Relaxed structures from a DFT study of interstitial H at the Lomer edge dislocation in Si (Fd-3m)

They can include metastable forms and reference structures, such as a clean host or a free molecule. Learned potentials proposed many of the starting structures, and made any amorphous part.

The defect in the dipole's cell (HSi560, charge +3), relaxed in r2SCAN:
561
Lattice="19.118 -19.3038 -1.9265 19.1181 19.3038 1.9234 0 0 15.3992" pbc="T T T"
Si 19.201 -17.25 -0.001
Si 21.213 -15.865 -0.003
Si 17.384 -15.844 -0.003
Si 15.896 -11.679 -0.002
Si 19.629 -11.739 -0.003
Si 23.468 -11.731 -0.003
Si 12.125 -11.557 -0.002
Si 25.448 -10.368 -0.002
Si 10.193 -10.286 -0.001
Si 14.049 -10.292 -0.003
Si 17.784 -10.317 -0.004
Si 21.551 -10.344 -0.003
Si 8.274 -6.466 0
Si 12.115 -6.467 -0.002
Si 15.823 -6.305 -0.003
Si 19.528 -6.19 -0.003
Si 23.396 -6.168 -0.002
Si 27.358 -6.045 -0.002
Si 31.288 -6.047 -0.002
Si 10.194 -5.229 -0.001
Si 6.49 -5.012 0
Si 13.899 -5.015 -0.003
Si 17.578 -4.809 -0.003
Si 21.397 -4.804 -0.002
Si 25.296 -4.751 -0.003
Si 33.341 -4.741 -0.001
Si 29.327 -4.593 -0.002
Si 9.002 -1.236 -0.002
Si 11.381 -1.237 -0.001
Si 5.416 -0.757 0
Si 14.96 -0.76 -0.002
Si 1.547 -0.704 0.001
Si 18.812 -0.711 -0.002
Si 22.626 -0.712 -0.002
Si 27.048 -0.732 -0.002
Si 35.909 -0.667 -0.002
Si 31.97 -0.553 -0.002
Si 18.846 -18.591 1.923
Si 17.582 -14.488 1.922
Si 21.397 -14.495 1.922
Si 19.53 -13.107 1.922
Si 23.395 -13.133 1.922
Si 15.827 -12.99 1.923
Si 10.194 -9.007 1.924
Si 14.05 -9.008 1.922
Si 17.783 -8.98 1.921
Si 21.55 -8.953 1.922
Si 25.449 -8.934 1.923
Si 29.314 -8.929 1.924
Si 8.261 -7.739 1.924
Si 12.127 -7.741 1.923
Si 15.894 -7.618 1.922
Si 19.628 -7.558 1.922
Si 23.47 -7.569 1.923
Si 27.378 -7.487 1.925
Si 10.194 -3.986 1.923
Si 6.588 -3.713 1.926
Si 13.8 -3.715 1.922
Si 17.381 -3.454 1.922
Si 21.213 -3.435 1.923
Si 25.171 -3.351 1.917
Si 33.474 -3.346 1.924
Si 29.364 -3.158 1.941
Si 8.507 -2.468 1.924
Si 11.881 -2.468 1.924
Si 4.989 -2.087 1.925
Si 15.397 -2.088 1.923
Si 19.195 -2.046 1.925
Si 23.061 -2.019 1.936
Si 35.572 -2.017 1.923
Si 31.582 -1.898 1.928
Si 7.94 1.902 1.924
Si 12.44 1.902 1.924
Si 3.942 2.025 1.924
Si 16.434 2.027 1.926
Si 20.285 2.062 1.934
Si 34.519 2.097 1.923
Si 27.614 2.457 1.933
Si 31.006 2.489 1.934
Si 10.19 3.118 1.924
Si 6.044 3.349 1.923
Si 14.334 3.35 1.925
Si 18.274 3.447 1.928
Si 22.059 3.518 1.945
Si 25.708 3.732 1.92
Si 32.927 3.73 1.924
Si 29.3 3.986 1.921
Si 8.257 7.486 1.924
Si 12.129 7.486 1.924
Si 16.034 7.575 1.925
Si 19.869 7.578 1.928
Si 23.608 7.632 1.927
Si 27.378 7.752 1.924
Si 10.193 8.928 1.924
Si 14.055 8.937 1.924
Si 17.948 8.968 1.926
Si 21.719 8.993 1.926
Si 25.454 9.018 1.924
Si 23.683 13.003 1.925
Si 16.115 13.139 1.925
Si 19.979 13.116 1.926
Si 18.112 14.503 1.925
Si 21.926 14.498 1.925
Si 27.127 -1.975 1.988
Si 24.04 2.181 2.005
Si 19.202 -17.25 3.849
Si 21.214 -15.865 3.847
Si 17.385 -15.843 3.847
Si 15.897 -11.678 3.848
Si 19.629 -11.739 3.846
Si 23.468 -11.731 3.847
Si 12.125 -11.558 3.847
Si 25.448 -10.368 3.848
Si 10.194 -10.287 3.849
Si 14.049 -10.292 3.847
Si 17.784 -10.316 3.847
Si 21.551 -10.344 3.847
Si 8.274 -6.465 3.849
Si 12.114 -6.467 3.848
Si 15.823 -6.306 3.846
Si 19.527 -6.19 3.846
Si 23.395 -6.166 3.847
Si 27.353 -6.04 3.849
Si 10.194 -5.229 3.848
Si 13.898 -5.015 3.847
Si 17.577 -4.809 3.847
Si 21.395 -4.804 3.849
Si 9.004 -1.235 3.848
Si 11.383 -1.237 3.849
Si 14.968 -0.758 3.848
Si 18.838 -0.706 3.849
Si 35.907 -0.666 3.849
Si 7.546 0.554 3.849
Si 12.838 0.554 3.849
Si 3.603 0.674 3.849
Si 16.779 0.675 3.85
Si 34.096 0.767 3.848
Si 10.191 4.578 3.849
Si 6.17 4.745 3.849
Si 29.307 5.235 3.846
Si 8.23 6.04 3.849
Si 12.151 6.041 3.85
Si 27.392 6.479 3.849
Si 31.229 6.471 3.845
Si 25.455 10.301 3.849
Si 20.309 17.259 3.849
Si 31.288 -6.049 3.854
Si 6.49 -5.012 3.85
Si 25.29 -4.741 3.851
Si 33.34 -4.74 3.851
Si 29.329 -4.598 3.867
Si 5.416 -0.757 3.85
Si 1.546 -0.704 3.851
Si 22.709 -0.665 3.855
Si 26.678 -0.547 3.853
Si 31.968 -0.547 3.852
Si 20.65 0.715 3.853
Si 24.525 0.756 3.856
Si 28.132 1.24 3.858
Si 30.512 1.244 3.85
Si 14.212 4.746 3.851
Si 18.1 4.815 3.854
Si 21.902 4.85 3.874
Si 25.609 5.027 3.851
Si 33.02 5.026 3.85
Si 16.102 6.174 3.851
Si 19.955 6.219 3.859
Si 23.681 6.317 3.85
Si 21.722 10.328 3.852
Si 14.06 10.369 3.85
Si 17.954 10.355 3.852
Si 16.036 11.739 3.851
Si 19.877 11.75 3.851
Si 23.61 11.691 3.85
Si 12.135 11.815 3.852
Si 18.298 15.872 3.851
Si 22.125 15.853 3.85
Si 18.845 -18.591 5.773
Si 17.582 -14.488 5.772
Si 21.397 -14.495 5.772
Si 19.531 -13.107 5.771
Si 23.395 -13.133 5.772
Si 15.826 -12.992 5.772
Si 10.194 -9.007 5.774
Si 14.049 -9.009 5.772
Si 17.783 -8.979 5.771
Si 21.55 -8.952 5.771
Si 25.448 -8.934 5.773
Si 29.312 -8.927 5.773
Si 8.262 -7.738 5.774
Si 12.127 -7.74 5.773
Si 15.894 -7.619 5.772
Si 19.628 -7.557 5.772
Si 23.469 -7.568 5.773
Si 27.375 -7.485 5.775
Si 10.193 -3.986 5.773
Si 6.588 -3.713 5.775
Si 13.799 -3.715 5.772
Si 17.38 -3.454 5.772
Si 21.209 -3.433 5.773
Si 25.16 -3.342 5.774
Si 33.465 -3.342 5.774
Si 29.319 -3.115 5.775
Si 8.507 -2.467 5.773
Si 11.881 -2.469 5.774
Si 4.988 -2.087 5.775
Si 15.398 -2.088 5.773
Si 19.195 -2.048 5.774
Si 23.055 -2.021 5.776
Si 35.567 -2.017 5.773
Si 27.059 -1.902 5.777
Si 31.569 -1.896 5.775
Si 7.941 1.902 5.774
Si 12.444 1.901 5.774
Si 3.942 2.025 5.774
Si 16.443 2.026 5.774
Si 20.3 2.058 5.776
Si 24.105 2.101 5.776
Si 34.522 2.097 5.773
Si 27.624 2.477 5.777
Si 31.002 2.478 5.775
Si 10.192 3.118 5.774
Si 6.044 3.349 5.773
Si 14.339 3.349 5.775
Si 18.286 3.441 5.776
Si 22.115 3.463 5.776
Si 25.705 3.723 5.774
Si 32.922 3.723 5.772
Si 29.312 3.993 5.773
Si 8.256 7.486 5.774
Si 12.129 7.486 5.775
Si 16.034 7.575 5.776
Si 19.869 7.578 5.783
Si 23.612 7.628 5.775
Si 27.379 7.751 5.775
Si 10.193 8.928 5.775
Si 14.055 8.937 5.776
Si 17.948 8.968 5.779
Si 21.722 8.991 5.776
Si 25.455 9.018 5.775
Si 23.683 13.003 5.775
Si 16.114 13.14 5.776
Si 19.979 13.117 5.776
Si 18.112 14.503 5.776
Si 21.926 14.499 5.775
Si 19.202 -17.25 7.698
Si 21.214 -15.865 7.696
Si 17.386 -15.843 7.696
Si 15.897 -11.678 7.696
Si 19.629 -11.739 7.696
Si 23.468 -11.731 7.697
Si 12.125 -11.558 7.7
Si 25.448 -10.368 7.697
Si 10.194 -10.287 7.698
Si 14.049 -10.292 7.698
Si 17.784 -10.316 7.696
Si 21.551 -10.343 7.697
Si 8.274 -6.465 7.699
Si 12.114 -6.467 7.698
Si 15.822 -6.306 7.696
Si 19.527 -6.19 7.697
Si 23.394 -6.166 7.697
Si 27.351 -6.036 7.697
Si 31.278 -6.037 7.698
Si 10.194 -5.229 7.698
Si 6.49 -5.012 7.7
Si 13.898 -5.015 7.697
Si 17.577 -4.809 7.697
Si 21.394 -4.804 7.697
Si 25.288 -4.742 7.697
Si 33.337 -4.738 7.698
Si 29.314 -4.576 7.698
Si 9.004 -1.235 7.698
Si 11.384 -1.237 7.699
Si 5.416 -0.757 7.7
Si 14.97 -0.758 7.697
Si 1.546 -0.704 7.701
Si 18.841 -0.705 7.698
Si 22.718 -0.665 7.698
Si 35.906 -0.666 7.698
Si 26.665 -0.546 7.698
Si 31.964 -0.546 7.698
Si 7.546 0.554 7.699
Si 12.84 0.554 7.699
Si 3.603 0.674 7.699
Si 16.781 0.674 7.699
Si 20.656 0.713 7.698
Si 24.531 0.764 7.698
Si 34.094 0.766 7.697
Si 28.125 1.241 7.697
Si 30.505 1.243 7.698
Si 10.192 4.577 7.699
Si 6.17 4.745 7.698
Si 14.215 4.745 7.699
Si 18.106 4.812 7.699
Si 21.924 4.82 7.699
Si 25.606 5.025 7.698
Si 33.018 5.023 7.697
Si 29.312 5.238 7.698
Si 8.231 6.039 7.699
Si 12.153 6.039 7.699
Si 16.107 6.172 7.699
Si 19.972 6.2 7.7
Si 23.681 6.314 7.699
Si 27.391 6.475 7.698
Si 31.232 6.474 7.697
Si 21.724 10.328 7.7
Si 25.456 10.302 7.699
Si 14.06 10.369 7.701
Si 17.952 10.359 7.7
Si 16.034 11.741 7.701
Si 19.878 11.749 7.7
Si 23.611 11.691 7.7
Si 12.134 11.814 7.704
Si 18.295 15.873 7.7
Si 22.125 15.854 7.7
Si 20.307 17.259 7.699
Si 18.846 -18.591 9.622
Si 17.582 -14.488 9.622
Si 21.397 -14.495 9.622
Si 19.531 -13.107 9.621
Si 23.395 -13.133 9.622
Si 15.827 -12.99 9.62
Si 10.194 -9.008 9.623
Si 14.05 -9.008 9.623
Si 17.783 -8.98 9.621
Si 21.55 -8.952 9.622
Si 25.448 -8.934 9.622
Si 29.313 -8.927 9.621
Si 8.261 -7.739 9.624
Si 12.127 -7.741 9.623
Si 15.894 -7.618 9.622
Si 19.627 -7.557 9.622
Si 23.469 -7.568 9.622
Si 27.375 -7.486 9.62
Si 10.194 -3.986 9.623
Si 6.588 -3.713 9.625
Si 13.8 -3.715 9.621
Si 17.38 -3.454 9.621
Si 21.209 -3.433 9.621
Si 25.16 -3.342 9.621
Si 33.466 -3.342 9.622
Si 29.319 -3.115 9.621
Si 8.507 -2.467 9.623
Si 11.881 -2.468 9.623
Si 4.988 -2.087 9.625
Si 15.398 -2.088 9.622
Si 19.195 -2.048 9.622
Si 23.055 -2.021 9.62
Si 35.568 -2.017 9.622
Si 27.059 -1.901 9.618
Si 31.569 -1.896 9.621
Si 7.941 1.902 9.624
Si 12.444 1.901 9.623
Si 3.942 2.025 9.624
Si 16.443 2.026 9.623
Si 20.3 2.058 9.62
Si 24.105 2.101 9.62
Si 34.522 2.097 9.621
Si 27.624 2.477 9.618
Si 31.002 2.478 9.621
Si 10.192 3.118 9.624
Si 6.044 3.348 9.623
Si 14.339 3.348 9.624
Si 18.286 3.441 9.623
Si 22.115 3.463 9.623
Si 25.705 3.723 9.623
Si 32.922 3.723 9.621
Si 29.312 3.993 9.623
Si 8.256 7.486 9.624
Si 12.129 7.486 9.623
Si 16.035 7.573 9.623
Si 19.87 7.578 9.616
Si 23.612 7.628 9.623
Si 27.379 7.751 9.621
Si 10.192 8.928 9.624
Si 14.057 8.934 9.623
Si 17.948 8.967 9.621
Si 21.722 8.991 9.625
Si 25.455 9.018 9.622
Si 23.683 13.003 9.625
Si 16.111 13.142 9.625
Si 19.978 13.117 9.625
Si 18.11 14.504 9.625
Si 21.926 14.499 9.625
Si 19.201 -17.25 11.548
Si 21.213 -15.865 11.546
Si 17.384 -15.844 11.546
Si 15.896 -11.679 11.547
Si 19.629 -11.739 11.546
Si 23.468 -11.731 11.547
Si 12.125 -11.557 11.549
Si 25.448 -10.368 11.546
Si 10.194 -10.286 11.549
Si 14.049 -10.292 11.548
Si 17.784 -10.316 11.546
Si 21.551 -10.344 11.546
Si 8.274 -6.466 11.549
Si 12.114 -6.467 11.547
Si 15.823 -6.305 11.546
Si 19.527 -6.19 11.547
Si 23.395 -6.166 11.548
Si 27.353 -6.041 11.546
Si 31.288 -6.05 11.54
Si 10.194 -5.229 11.548
Si 6.49 -5.013 11.55
Si 13.898 -5.015 11.546
Si 17.578 -4.809 11.546
Si 21.395 -4.804 11.545
Si 25.29 -4.741 11.543
Si 33.341 -4.741 11.545
Si 29.329 -4.599 11.528
Si 9.004 -1.235 11.548
Si 11.383 -1.237 11.548
Si 5.416 -0.757 11.55
Si 14.968 -0.758 11.547
Si 18.838 -0.706 11.546
Si 22.709 -0.665 11.541
Si 35.907 -0.666 11.547
Si 26.678 -0.547 11.543
Si 31.968 -0.547 11.544
Si 7.546 0.554 11.549
Si 12.838 0.554 11.548
Si 3.603 0.674 11.549
Si 16.779 0.675 11.548
Si 20.65 0.715 11.544
Si 24.525 0.756 11.541
Si 34.096 0.766 11.545
Si 28.132 1.24 11.537
Si 30.512 1.244 11.546
Si 10.191 4.577 11.548
Si 6.17 4.745 11.548
Si 14.212 4.746 11.548
Si 18.101 4.814 11.545
Si 21.902 4.85 11.525
Si 25.61 5.027 11.546
Si 33.02 5.027 11.543
Si 29.307 5.235 11.549
Si 8.23 6.04 11.548
Si 12.151 6.04 11.548
Si 16.103 6.173 11.548
Si 19.956 6.218 11.541
Si 23.681 6.317 11.549
Si 27.392 6.479 11.547
Si 31.229 6.471 11.549
Si 21.722 10.328 11.549
Si 25.455 10.301 11.547
Si 14.061 10.368 11.546
Si 17.954 10.355 11.548
Si 16.036 11.738 11.548
Si 19.877 11.749 11.549
Si 23.61 11.691 11.549
Si 12.135 11.813 11.543
Si 18.296 15.873 11.55
Si 22.125 15.854 11.55
Si 20.307 17.259 11.548
Si 1.546 -0.704 11.55
Si 27.127 -1.975 13.407
Si 24.04 2.181 13.392
Si 18.846 -18.591 13.472
Si 17.581 -14.488 13.472
Si 21.397 -14.495 13.471
Si 19.53 -13.107 13.471
Si 23.395 -13.133 13.471
Si 15.826 -12.991 13.471
Si 10.194 -9.007 13.473
Si 14.05 -9.007 13.472
Si 17.783 -8.98 13.471
Si 21.55 -8.953 13.471
Si 25.449 -8.934 13.472
Si 29.314 -8.929 13.471
Si 8.261 -7.739 13.474
Si 12.127 -7.74 13.472
Si 15.895 -7.618 13.471
Si 19.628 -7.557 13.471
Si 23.47 -7.569 13.471
Si 27.378 -7.487 13.47
Si 10.194 -3.986 13.473
Si 6.588 -3.713 13.475
Si 13.8 -3.716 13.471
Si 17.381 -3.454 13.471
Si 21.214 -3.435 13.471
Si 25.171 -3.351 13.477
Si 33.474 -3.347 13.472
Si 29.365 -3.159 13.454
Si 8.507 -2.468 13.473
Si 11.881 -2.468 13.473
Si 4.989 -2.087 13.475
Si 15.397 -2.088 13.472
Si 19.196 -2.046 13.472
Si 23.061 -2.019 13.459
Si 35.572 -2.018 13.472
Si 31.583 -1.899 13.467
Si 7.94 1.902 13.473
Si 12.44 1.902 13.473
Si 3.942 2.025 13.474
Si 16.435 2.027 13.471
Si 20.286 2.062 13.463
Si 34.519 2.097 13.471
Si 27.614 2.457 13.461
Si 31.006 2.489 13.462
Si 10.19 3.118 13.473
Si 6.044 3.349 13.473
Si 14.334 3.35 13.473
Si 18.275 3.446 13.472
Si 22.059 3.518 13.455
Si 25.708 3.732 13.478
Si 32.927 3.73 13.468
Si 29.3 3.986 13.474
Si 8.256 7.486 13.473
Si 12.129 7.486 13.473
Si 16.034 7.574 13.473
Si 19.87 7.578 13.471
Si 23.609 7.632 13.471
Si 27.378 7.752 13.472
Si 10.193 8.928 13.473
Si 14.055 8.936 13.473
Si 17.948 8.967 13.473
Si 21.72 8.993 13.474
Si 25.455 9.018 13.473
Si 23.683 13.003 13.474
Si 16.114 13.139 13.473
Si 19.978 13.116 13.475
Si 18.112 14.503 13.474
Si 21.926 14.498 13.474
H 25.537 0.027 15.398
Si 7.546 0.554 15.398
Si 12.834 0.554 15.398
Si 3.603 0.674 15.398
Si 16.765 0.678 15.398
Si 20.607 0.73 15.398
Si 34.098 0.765 15.396
Si 24.135 0.992 15.398
Si 28.18 1.266 15.397
Si 30.549 1.265 15.398
Si 10.191 4.577 15.398
Si 6.17 4.745 15.398
Si 14.212 4.746 15.399
Si 18.101 4.814 15.399
Si 21.907 4.847 15.399
Si 25.602 5.034 15.398
Si 33.018 5.026 15.396
Si 29.307 5.234 15.397
Si 8.23 6.04 15.398
Si 12.151 6.04 15.398
Si 16.103 6.174 15.399
Si 19.957 6.217 15.399
Si 23.676 6.323 15.399
Si 27.392 6.479 15.398
Si 31.228 6.471 15.396
Si 21.722 10.328 15.4
Si 25.455 10.301 15.398
Si 14.06 10.369 15.398
Si 17.954 10.355 15.399
Si 16.036 11.739 15.399
Si 19.877 11.749 15.4
Si 23.61 11.691 15.399
Si 12.135 11.815 15.396
Si 18.298 15.872 15.4
Si 22.125 15.853 15.4
Si 20.309 17.259 15.398
